Relaxed surfaces of TlBiSn6Te8 (Fm-3m)

Miller indices refer to the conventional cell with roughly a = 12.7 Å. A slab's termination, or an adsorbate's site, needn't be the most stable one. Unless it was free, the lattice is the bulk crystal's, which may come from another functional.

A (310) slab (6 Bi, 36 Sn, 48 Te and 6 Tl atoms), relaxed in r2SCAN+rVV10:
96
Lattice="12.7517 0 0 0 20.1622 0 0 0 26.5573" pbc="T T F"
Te 12.612 2.948 7.414
Te 6.215 13.079 7.457
Sn 9.73 3.007 7.602
Sn 3.34 13.208 7.64
Tl 6.353 5.849 8.175
Te 9.594 5.913 8.28
Te 3.06 6.02 8.324
Te 9.504 16.025 8.345
Te 3.17 16.121 8.366
Bi 0.04 5.856 8.505
Sn 6.508 15.921 8.482
Sn 0.118 16.171 8.526
Te 6.322 19.265 9.058
Te 12.62 8.94 9.173
Te 6.268 8.999 9.232
Sn 3.21 8.884 9.332
Sn 9.588 18.867 9.342
Te 12.696 19.018 9.263
Sn 9.619 9.009 9.402
Sn 3.379 19.186 9.424
Tl 0.006 12.158 9.841
Sn 6.522 1.866 10.24
Sn 0.12 2.049 10.219
Te 3.128 2.068 10.217
Te 9.434 12.053 10.212
Bi 6.369 11.996 10.29
Te 9.546 1.992 10.372
Te 3.207 12.15 10.385
Sn 3.258 5.075 11.132
Sn 9.608 15.095 11.124
Sn 9.545 5.013 11.152
Sn 3.252 15.135 11.205
Te 12.687 4.993 11.298
Te 6.306 5.081 11.318
Te 6.34 14.989 11.296
Te 12.708 15.161 11.281
Sn 6.391 8.073 12.064
Sn 0.032 8.268 12.084
Tl 6.393 18.171 12.062
Te 3.099 8.123 12.179
Te 9.483 8.075 12.171
Te 9.607 18.122 12.215
Bi 0.008 18.154 12.237
Te 3.117 18.222 12.224
Sn 3.248 1.12 13.082
Te 6.333 1.128 13.118
Sn 9.633 11.131 13.09
Te 12.667 11.147 13.111
Te 12.709 0.889 13.439
Te 6.291 11.032 13.447
Sn 9.624 0.897 13.475
Sn 3.257 11.048 13.467
Bi 6.384 4.024 14.32
Te 9.493 3.956 14.333
Te 3.231 4.056 14.342
Te 3.107 14.103 14.386
Te 9.475 14.055 14.379
Tl 0.017 4.008 14.495
Sn 6.408 13.911 14.473
Sn 0.015 14.106 14.493
Te 12.682 17.097 15.239
Te 6.332 7.017 15.277
Te 12.716 7.19 15.261
Te 6.311 17.185 15.259
Sn 9.628 7.043 15.352
Sn 3.232 7.084 15.433
Sn 9.634 17.103 15.425
Sn 3.169 17.166 15.406
Te 3.17 0.024 16.185
Te 9.583 10.029 16.172
Sn 0.146 0.15 16.318
Te 3.059 10.125 16.345
Bi 12.745 10.183 16.268
Sn 6.496 20.13 16.338
Te 9.504 20.111 16.34
Tl 6.382 10.02 16.716
Sn 9.754 2.992 17.134
Sn 3.212 3.311 17.215
Sn 3.243 13.17 17.156
Sn 9.586 13.295 17.226
Te 6.32 3.161 17.294
Te 12.644 13.179 17.326
Te 6.244 13.239 17.384
Te 12.698 2.913 17.499
Sn 6.494 6.008 18.031
Sn 0.132 6.258 18.075
Bi 6.416 16.323 18.053
Te 9.546 6.058 18.191
Te 3.128 6.153 18.213
Te 9.436 16.158 18.234
Te 3.218 16.265 18.277
Tl 12.729 16.33 18.382
Sn 9.716 8.97 18.917
Sn 3.355 19.171 18.955
Te 12.591 9.099 19.1
Te 6.236 19.23 19.143

A (310) slab (9 Bi, 54 Sn, 72 Te and 9 Tl atoms), relaxed in r2SCAN+rVV10:
144
Lattice="12.7517 0 0 0 20.1622 0 0 0 32.6059" pbc="T T F"
Te 6.17 13.159 7.332
Te 12.617 3.058 7.381
Sn 9.75 3.118 7.575
Sn 3.324 13.282 7.583
Tl 6.371 5.888 8.127
Te 3.067 6.012 8.346
Te 9.6 5.979 8.319
Te 9.497 16.015 8.329
Sn 6.505 15.966 8.429
Te 3.153 16.151 8.364
Bi 0.054 5.904 8.475
Sn 0.134 16.162 8.505
Te 6.318 19.256 9.124
Te 6.275 8.988 9.244
Te 12.681 19.009 9.195
Te 12.649 9.031 9.307
Tl 12.746 12.323 9.306
Sn 9.587 18.831 9.312
Sn 3.235 8.841 9.358
Sn 9.655 9.043 9.481
Sn 3.379 19.18 9.461
Sn 0.121 2.043 10.224
Bi 6.395 12.016 10.174
Sn 6.471 1.818 10.333
Te 3.144 2.049 10.273
Te 9.536 2.012 10.347
Te 3.169 12.144 10.331
Te 9.491 12.054 10.267
Sn 9.609 15.079 11.138
Sn 3.267 5.023 11.17
Sn 9.533 5.023 11.197
Te 6.337 14.986 11.229
Sn 3.24 15.106 11.232
Te 12.693 5.007 11.269
Te 6.318 5.076 11.279
Te 12.709 15.116 11.267
Sn 6.391 8.084 12.118
Te 3.115 8.117 12.238
Sn 0.035 8.235 12.186
Tl 6.386 18.122 12.171
Bi 0.005 18.181 12.198
Te 9.609 18.15 12.219
Te 9.49 8.087 12.252
Te 3.107 18.201 12.253
Sn 3.217 1.073 13.192
Te 6.335 1.082 13.241
Te 6.292 11.143 13.216
Sn 9.621 11.123 13.221
Te 12.701 0.926 13.274
Sn 9.654 1.001 13.331
Sn 3.262 11.118 13.338
Te 12.68 11.124 13.262
Te 3.213 4.041 14.313
Te 9.477 4.025 14.331
Bi 6.385 4.065 14.3
Te 3.129 14.125 14.341
Te 9.504 14.113 14.322
Tl 0.006 4 14.371
Sn 6.445 14.045 14.386
Sn 0.076 14.078 14.394
Te 12.688 17.17 15.18
Te 6.305 7.003 15.277
Te 12.685 7.108 15.326
Sn 9.619 17.099 15.343
Sn 3.251 7.022 15.359
Sn 9.625 7.071 15.419
Te 6.323 17.132 15.377
Sn 3.266 17.152 15.416
Sn 0.117 0 16.303
Te 3.152 0 16.303
Sn 6.442 0 16.303
Te 9.5 0 16.303
Te 3.079 10.081 16.303
Tl 6.385 10.081 16.303
Te 9.593 10.081 16.303
Bi 12.704 10.081 16.303
Sn 3.266 3.011 17.189
Te 6.323 3.03 17.229
Sn 3.251 13.14 17.247
Sn 9.625 13.091 17.187
Sn 9.619 3.064 17.263
Te 12.685 13.055 17.28
Te 6.305 13.159 17.329
Te 12.688 2.992 17.426
Sn 0.076 6.084 18.212
Sn 6.445 6.117 18.22
Tl 0.006 16.162 18.235
Te 3.129 6.037 18.265
Te 9.504 6.049 18.284
Te 3.213 16.121 18.293
Bi 6.385 16.097 18.306
Te 9.477 16.137 18.275
Sn 3.262 9.044 19.268
Te 12.68 9.038 19.344
Sn 9.654 19.161 19.275
Te 12.701 19.237 19.332
Te 6.292 9.019 19.39
Sn 9.621 9.039 19.385
Sn 3.217 19.089 19.414
Te 6.335 19.081 19.365
Bi 0.005 1.981 20.408
Te 3.107 1.961 20.353
Tl 6.386 2.04 20.435
Te 9.609 2.012 20.387
Sn 0.035 11.927 20.42
Te 3.115 12.045 20.368
Te 9.49 12.075 20.354
Sn 6.391 12.078 20.488
Te 12.709 5.046 21.339
Te 6.318 15.086 21.327
Te 12.693 15.155 21.337
Sn 3.24 5.056 21.374
Te 6.337 5.176 21.377
Sn 3.267 15.139 21.436
Sn 9.533 15.139 21.409
Sn 9.609 5.083 21.468
Te 3.169 8.018 22.275
Te 9.491 8.108 22.338
Te 3.144 18.113 22.333
Te 9.536 18.15 22.259
Sn 6.471 18.344 22.273
Bi 6.395 8.146 22.432
Sn 0.121 18.119 22.382
Sn 3.379 0.982 23.145
Sn 9.655 11.119 23.125
Sn 3.235 11.321 23.248
Sn 9.587 1.332 23.294
Tl 12.746 7.839 23.3
Te 12.649 11.131 23.299
Te 12.681 1.153 23.411
Te 6.275 11.174 23.362
Te 6.318 0.906 23.482
Sn 0.134 4 24.101
Bi 0.054 14.259 24.131
Te 3.153 4.011 24.242
Sn 6.505 4.196 24.177
Te 9.497 4.147 24.277
Te 3.067 14.15 24.26
Te 9.6 14.183 24.287
Tl 6.371 14.274 24.479
Sn 3.324 6.88 25.023
Sn 9.75 17.044 25.031
Te 12.617 17.104 25.225
Te 6.17 7.003 25.274

A (100) slab (2 Bi, 12 Sn, 16 Te and 2 Tl atoms), relaxed in r2SCAN+rVV10 with the first 16 atoms held:
32
Lattice="9.0168 0 0 0 9.0168 0 0 0 24.0885" pbc="T T F"
Tl 0 0 10.483
Sn 4.508 0 10.483
Te 2.3 2.3 10.483
Te 6.717 2.3 10.483
Sn 0 4.508 10.483
Bi 4.508 4.508 10.483
Te 2.3 6.717 10.483
Te 6.717 6.717 10.483
Te 4.508 4.508 13.606
Te 0 0 13.735
Te 4.508 0 13.671
Sn 2.254 2.254 13.671
Sn 6.763 2.254 13.671
Te 0 4.508 13.671
Sn 2.254 6.763 13.671
Sn 6.763 6.763 13.671
Te 0 0 7.261
Te 4.508 4.508 7.386
Te 4.508 0 7.462
Sn 2.233 2.233 7.506
Sn 6.784 2.233 7.506
Te 0 4.508 7.462
Sn 2.233 6.784 7.506
Sn 6.784 6.784 7.506
Sn 4.508 0 16.623
Sn 0 4.508 16.623
Bi 0 0 16.66
Te 2.205 2.205 16.711
Te 6.811 2.205 16.711
Te 2.205 6.811 16.711
Te 6.811 6.811 16.711
Tl 4.508 4.508 16.984

A (211) slab (4 Bi, 24 Sn, 32 Te and 4 Tl atoms), relaxed in r2SCAN+rVV10 with the first 32 atoms held:
64
Lattice="9.0168 0 0 0 22.0865 0 0 0 28.7761" pbc="T T F"
Te 0 1.841 12.436
Te 4.508 1.878 12.383
Tl 0 7.362 12.436
Sn 4.508 7.362 12.436
Te 0 12.884 12.436
Bi 0 18.405 12.436
Sn 4.508 18.405 12.436
Te 4.508 12.846 12.489
Sn 2.254 3.681 13.737
Sn 6.763 3.681 13.737
Sn 2.254 14.724 13.737
Sn 6.763 14.724 13.737
Te 2.208 20.209 13.711
Te 6.808 20.209 13.711
Te 2.3 9.24 13.764
Te 6.717 9.24 13.764
Sn 0 0 15.039
Tl 4.508 0 15.039
Te 4.508 5.522 15.039
Sn 0 11.043 15.039
Bi 4.508 11.043 15.039
Te 0 16.602 14.986
Te 4.508 16.565 15.039
Te 0 5.484 15.092
Sn 2.254 7.362 16.34
Sn 6.763 7.362 16.34
Te 2.3 12.846 16.314
Te 6.717 12.846 16.314
Sn 2.254 18.405 16.34
Sn 6.763 18.405 16.34
Te 2.208 1.878 16.367
Te 6.808 1.878 16.367
Tl 0 22.018 7.248
Sn 4.508 0.098 7.613
Te 2.297 1.829 8.522
Te 6.72 1.829 8.522
Te 0 20.164 9.82
Te 4.508 20.233 9.771
Tl 4.508 14.612 9.937
Sn 0 3.617 10.135
Bi 4.508 3.605 10.07
Sn 0 14.773 10.309
Sn 2.206 21.912 10.901
Sn 6.81 21.912 10.901
Te 2.302 5.42 11.161
Te 6.715 5.42 11.161
Te 2.219 16.56 11.177
Te 6.798 16.56 11.177
Te 0 20.325 17.579
Bi 0 3.776 17.709
Te 0 9.213 17.684
Te 4.508 9.203 17.737
Sn 4.508 3.794 17.796
Te 4.508 20.209 17.758
Sn 2.247 11.036 18.523
Sn 6.77 11.036 18.523
Sn 2.298 22.059 18.608
Sn 6.719 22.059 18.608
Te 2.249 5.497 19.004
Te 6.767 5.497 19.004
Te 0 1.893 20.258
Te 4.508 1.86 20.255
Sn 2.261 3.595 21.207
Sn 6.755 3.595 21.207

A (310) slab (6 Bi, 36 Sn, 48 Te and 6 Tl atoms), relaxed in r2SCAN+rVV10 with the first 32 atoms held:
96
Lattice="12.7517 0 0 0 20.1622 0 0 0 25.6106" pbc="T T F"
Sn 3.188 3.024 11.324
Te 6.376 2.963 11.303
Sn 9.564 3.024 11.324
Te 0 3.086 11.344
Te 0 13.126 11.262
Sn 3.188 13.105 11.324
Sn 9.564 13.105 11.324
Te 6.376 13.085 11.385
Bi 0 6.049 12.332
Te 3.123 6.049 12.332
Tl 6.376 6.049 12.332
Te 9.628 6.049 12.332
Sn 0 16.13 12.332
Te 3.188 16.13 12.332
Sn 6.376 16.13 12.332
Te 9.564 16.13 12.332
Te 0 9.012 13.32
Sn 3.188 9.073 13.34
Sn 9.564 9.073 13.34
Sn 3.188 19.154 13.34
Te 6.376 19.175 13.279
Sn 9.564 19.154 13.34
Te 6.376 9.134 13.361
Te 0 19.134 13.401
Sn 0 2.016 14.348
Te 3.188 2.016 14.348
Sn 6.376 2.016 14.348
Te 9.564 2.016 14.348
Tl 0 12.097 14.348
Te 3.253 12.097 14.348
Bi 6.376 12.097 14.348
Te 9.499 12.097 14.348
Te 0 1.125 7.192
Te 6.376 10.876 7.236
Te 6.376 0.991 7.348
Te 0 11.026 7.331
Sn 3.125 1.134 7.526
Sn 9.627 1.134 7.526
Sn 3.276 11.185 7.521
Sn 9.476 11.185 7.521
Tl 6.376 13.952 8.123
Sn 0 3.767 8.402
Sn 6.376 3.771 8.436
Te 3.193 3.932 8.377
Te 9.559 3.932 8.377
Bi 0 13.851 8.438
Te 3.123 14.015 8.363
Te 9.629 14.015 8.363
Te 6.376 7.039 9.267
Te 0 7.041 9.419
Te 0 16.953 9.444
Sn 3.257 6.996 9.539
Sn 9.494 6.996 9.539
Te 6.376 17.106 9.471
Sn 3.162 17.048 9.556
Sn 9.59 17.048 9.556
Sn 6.376 9.958 9.984
Sn 0 9.958 10.06
Tl 0 20.109 10.115
Bi 6.376 20.073 10.149
Te 3.195 10.073 10.238
Te 9.557 10.073 10.238
Te 3.245 20.154 10.259
Te 9.507 20.154 10.259
Te 0 5.05 15.379
Te 6.376 5.065 15.409
Te 6.376 15.058 15.447
Te 0 15.197 15.5
Sn 3.139 5.165 15.56
Sn 9.613 5.165 15.56
Sn 3.172 15.223 15.603
Sn 9.58 15.223 15.603
Sn 0 8.151 16.117
Sn 6.376 8.197 16.133
Te 3.181 8.105 16.207
Te 9.57 8.105 16.207
Te 3.117 18.195 16.231
Te 9.634 18.195 16.231
Bi 0 18.301 16.2
Tl 6.376 18.191 16.386
Sn 3.134 1.308 17.229
Sn 9.617 1.308 17.229
Sn 3.145 11.367 17.242
Sn 9.607 11.367 17.242
Te 0 1.088 17.299
Te 6.376 1.175 17.373
Te 6.376 11.151 17.387
Te 0 11.111 17.495
Bi 6.376 3.973 18.106
Sn 0 13.947 18.174
Sn 6.376 13.969 18.162
Te 3.257 4.098 18.313
Te 9.494 4.098 18.313
Te 3.183 14.134 18.328
Te 9.569 14.134 18.328
Tl 0 4.111 18.499

A (511) slab (5 Bi, 30 Sn, 40 Te and 5 Tl atoms), relaxed in r2SCAN+rVV10 with the first 28 atoms held:
80
Lattice="9.0168 0 0 -4.5084 23.4263 0 0 0 26.7303" pbc="T T F"
Te 0 3.471 11.525
Te 4.508 3.488 11.462
Te -2.3 15.14 11.512
Te 2.3 15.14 11.512
Sn 2.254 5.64 12.138
Sn 6.763 5.64 12.138
Tl 0 17.353 12.138
Sn 4.508 17.353 12.138
Te 0 7.791 12.814
Te 4.508 7.809 12.752
Te -2.3 19.566 12.764
Te 2.3 19.566 12.764
Sn 2.254 9.978 13.365
Sn 6.763 9.978 13.365
Sn 0 21.691 13.365
Bi 4.508 21.691 13.365
Te 4.508 12.165 13.916
Te 2.208 0.39 13.966
Te 6.808 0.39 13.966
Te 0 12.147 13.979
Sn 0 2.603 14.592
Tl 4.508 2.603 14.592
Sn -2.254 14.316 14.592
Sn 2.254 14.316 14.592
Te 2.208 4.816 15.218
Te 6.808 4.816 15.218
Te 4.508 16.485 15.206
Te 0 16.468 15.268
Tl -4.506 23.412 7.226
Sn 4.511 0.221 7.506
Te 2.332 2.18 7.837
Te 6.689 2.183 7.834
Te 4.512 13.749 7.911
Te 0.003 13.706 7.958
Sn -2.229 15.644 8.54
Sn 2.235 15.641 8.538
Bi 4.511 4.47 8.742
Tl -0.004 9.218 8.697
Sn 0 4.486 8.789
Te 0.003 18.191 9.028
Te 2.237 6.519 9.189
Te 6.784 6.518 9.189
Te 4.51 18.129 9.195
Sn -2.23 20.007 9.772
Sn 2.237 20.01 9.775
Sn 4.505 8.75 9.975
Te -0.001 22.616 10.251
Te 4.502 22.587 10.305
Te 2.256 10.815 10.462
Te 6.756 10.816 10.463
Sn 2.211 1.188 10.723
Sn 6.805 1.191 10.723
Sn -0.002 13.048 10.789
Bi 4.505 12.998 10.783
Bi 0.002 7.007 15.77
Sn 4.508 7.001 15.958
Sn -2.29 18.64 15.972
Sn 2.293 18.638 15.973
Te -0.001 20.859 16.29
Te 4.508 20.85 16.359
Te 2.252 9.021 16.5
Te 6.776 9.019 16.5
Sn -2.201 22.952 16.783
Sn 2.203 22.954 16.783
Sn -0.001 11.722 16.954
Tl 4.508 11.482 17.182
Te -0.004 1.743 17.548
Te -2.161 13.643 17.57
Te 2.157 13.646 17.571
Te 4.505 1.704 17.741
Sn 2.263 3.723 17.96
Sn 6.75 3.723 17.959
Bi -0.002 15.96 18.159
Sn 4.505 16.02 18.19
Te -2.281 17.936 18.799
Te 2.275 17.936 18.801
Te -0.005 6.115 18.904
Te 4.502 6.109 18.908
Sn 2.23 8.044 19.257
Sn 6.776 8.043 19.257

A (311) slab (3 Bi, 18 Sn, 24 Te and 3 Tl atoms), relaxed in r2SCAN+rVV10 with the first 20 atoms held:
48
Lattice="9.0168 0 0 -4.5084 14.9527 0 0 0 27.9167" pbc="T T F"
Te 0 2.719 12.036
Te 4.508 2.746 11.977
Te -2.3 10.236 12.055
Te 2.3 10.236 12.055
Sn 2.254 4.758 12.997
Sn 6.763 4.758 12.997
Sn 0 12.234 12.997
Bi 4.508 12.234 12.997
Te -2.3 14.232 13.939
Te 2.3 14.232 13.939
Te 0 6.769 14.017
Te 4.508 6.797 13.958
Sn 0 1.359 14.92
Tl 4.508 1.359 14.92
Sn -2.254 8.836 14.92
Sn 2.254 8.836 14.92
Te 4.508 10.902 15.822
Te 2.208 3.44 15.9
Te 6.808 3.44 15.9
Te 0 10.875 15.881
Tl 4.503 14.876 7.146
Sn 4.555 0.084 7.501
Te 6.705 1.962 8.138
Te 2.339 1.894 8.17
Sn 0.031 4.107 9.434
Bi 4.505 4.067 9.375
Sn 2.272 11.696 9.441
Te 2.283 5.994 10.1
Te 6.733 5.992 10.072
Te 0.03 13.545 10.06
Te 4.484 13.533 10.072
Sn 6.816 0.607 10.881
Sn 2.229 0.808 11.044
Tl -0.035 8.169 11.081
Sn 4.619 8.147 11.346
Sn 2.229 12.989 16.628
Sn -2.214 13.096 16.707
Bi 0.069 5.616 17.011
Sn 4.458 5.603 17.052
Te 0.012 0.009 17.619
Te 2.28 7.582 17.653
Te -2.255 7.496 17.827
Te -0.028 14.87 17.822
Sn 2.312 1.936 18.416
Sn 6.734 2.285 18.613
Te 4.503 4.085 19.626
Te -0.061 4.123 19.663
Sn 6.72 5.91 20.312

A (511) slab (5 Bi, 30 Sn, 40 Te and 5 Tl atoms), relaxed in r2SCAN+rVV10 with the first 44 atoms held:
80
Lattice="9.0168 0 0 -4.5084 23.4263 0 0 0 29.1844" pbc="T T F"
Te 0 3.471 11.525
Te 4.508 3.488 11.462
Te -2.3 15.14 11.512
Te 2.3 15.14 11.512
Sn 2.254 5.64 12.138
Sn 6.763 5.64 12.138
Tl 0 17.353 12.138
Sn 4.508 17.353 12.138
Te 0 7.791 12.814
Te 4.508 7.809 12.752
Te -2.3 19.566 12.764
Te 2.3 19.566 12.764
Sn 2.254 9.978 13.365
Sn 6.763 9.978 13.365
Sn 0 21.691 13.365
Bi 4.508 21.691 13.365
Te 4.508 12.165 13.916
Te 2.208 0.39 13.966
Te 6.808 0.39 13.966
Te 0 12.147 13.979
Sn 0 2.603 14.592
Tl 4.508 2.603 14.592
Sn -2.254 14.316 14.592
Sn 2.254 14.316 14.592
Te 2.208 4.816 15.218
Te 6.808 4.816 15.218
Te 4.508 16.485 15.206
Te 0 16.468 15.268
Bi 0 6.941 15.819
Sn 4.508 6.941 15.819
Sn -2.254 18.654 15.819
Sn 2.254 18.654 15.819
Te 2.208 9.066 16.42
Te 6.808 9.066 16.42
Te 0 20.823 16.433
Te 4.508 20.841 16.37
Sn 0 11.279 17.046
Tl 4.508 11.279 17.046
Sn -2.254 22.992 17.046
Sn 2.254 22.992 17.046
Te 0 1.735 17.66
Te 4.508 1.718 17.722
Te -2.208 13.492 17.672
Te 2.208 13.492 17.672
Tl 4.514 23.363 7.184
Sn 4.451 0.132 7.494
Te 2.314 2.095 7.826
Te 6.662 2.021 7.866
Sn -0.009 4.431 8.713
Bi 4.49 4.382 8.68
Te 2.258 6.37 9.111
Te 6.746 6.378 9.115
Tl -0.01 8.774 9.643
Sn 4.515 8.842 9.972
Sn -2.26 20.568 9.96
Te -0.031 22.506 10.273
Te 4.528 22.482 10.285
Te 2.322 10.851 10.418
Te 6.698 10.858 10.405
Sn 2.201 1.167 10.779
Sn 6.791 1.391 10.865
Bi 4.498 13.048 11.123
Sn -0.012 13.082 11.178
Sn 6.639 3.903 18.059
Sn 2.253 3.992 18.091
Bi -0.055 15.821 18.406
Sn 4.57 15.823 18.422
Te 4.5 6.06 18.688
Te -2.269 17.871 18.713
Te 0.023 6.061 18.772
Te 2.268 17.811 18.907
Sn 2.129 8.255 19.273
Sn 6.718 8.412 19.335
Te -0.02 10.386 19.929
Te 4.535 10.343 20.145
Sn 6.608 12.438 20.419
Sn 2.286 12.802 20.539
Te 4.529 14.733 21.233
Te 0.082 14.8 21.273
Sn 2.3 16.66 21.62
